Relaxed crystal structures

Li7Co4O12 (C2), relaxed in r2SCAN+U:
{"group": "C2", "cell": {"a": 5.668, "b": 16.769, "c": 4.907, "beta": 125.34}, "sites": [["Co", "2a", 0, 0.5835, 0], ["Co", "2a", 0, 0.4137, 0], ["Co", "2b", 0, 0.3304, 0.5], ["Co", "2b", 0, 0.1631, 0.5], ["Li", "2a", 0, 0.0832, 0], ["Li", "2a", 0, 0.9225, 0], ["Li", "2a", 0, 0.7483, 0], ["Li", "2b", 0, 0.8263, 0.5], ["Li", "2b", 0, 0.6697, 0.5], ["Li", "2b", 0, -0.0023, 0.5], ["Li", "2b", 0, 0.4996, 0.5], ["O", "4c", 0.2219, 0.4975, 0.0004], ["O", "4c", 0.2746, 0.7494, 0.4781], ["O", "4c", 0.2269, 0.4068, 0.473], ["O", "4c", 0.2516, 0.5892, 0.4763], ["O", "4c", 0.2781, 0.8421, 0.0389], ["O", "4c", 0.756, 0.6565, 0.9763]]}

Li7Co4O11 (P1), relaxed in r2SCAN+U:
{"group": "P1", "cell": {"a": 4.85, "b": 4.929, "c": 7.459, "alpha": 89.7, "beta": 83.45, "gamma": 79.2}, "sites": [["Li", "1a", 0, 0, 0], ["Li", "1a", 0.0806, 0.816, 0.6366], ["Li", "1a", 0.1651, 0.6378, 0.2615], ["Li", "1a", 0.2628, 0.4548, 0.906], ["Li", "1a", 0.5317, 0.9128, 0.8142], ["Li", "1a", 0.6386, 0.7333, 0.4511], ["Li", "1a", 0.9052, 0.1784, 0.3539], ["Co", "1a", 0.3544, 0.2753, 0.537], ["Co", "1a", 0.4424, 0.0959, 0.1749], ["Co", "1a", 0.721, 0.5479, 0.0856], ["Co", "1a", 0.8135, 0.3636, 0.7238], ["O", "1a", 0.008, 0.4899, 0.5146], ["O", "1a", 0.0954, 0.3135, 0.1317], ["O", "1a", 0.1597, 0.1486, 0.7454], ["O", "1a", 0.2879, 0.9907, 0.4008], ["O", "1a", 0.3767, 0.7906, 0.0524], ["O", "1a", 0.4632, 0.5579, 0.668], ["O", "1a", 0.5308, 0.3871, 0.3042], ["O", "1a", 0.6378, 0.2461, 0.9568], ["O", "1a", 0.7038, 0.08, 0.5919], ["O", "1a", 0.7827, 0.8589, 0.212], ["O", "1a", 0.8808, 0.6489, 0.8578]]}

Li5Co3O8 (C2/m), relaxed in r2SCAN+U:
{"group": "C2/m", "cell": {"a": 9.69, "b": 5.611, "c": 5.69, "beta": 125.22}, "sites": [["Li", "2a", 0, 0, 0], ["Li", "2b", 0, 0.5, 0], ["Li", "2c", 0, 0, 0.5], ["Li", "4e", 0.25, 0.25, 0], ["Co", "2d", 0, 0.5, 0.5], ["Co", "4f", 0.25, 0.25, 0.5], ["O", "4i", 0.2492, 0, 0.7186], ["O", "4i", 0.2582, 0, 0.2782], ["O", "8j", 0.0163, 0.2609, 0.2784]]}
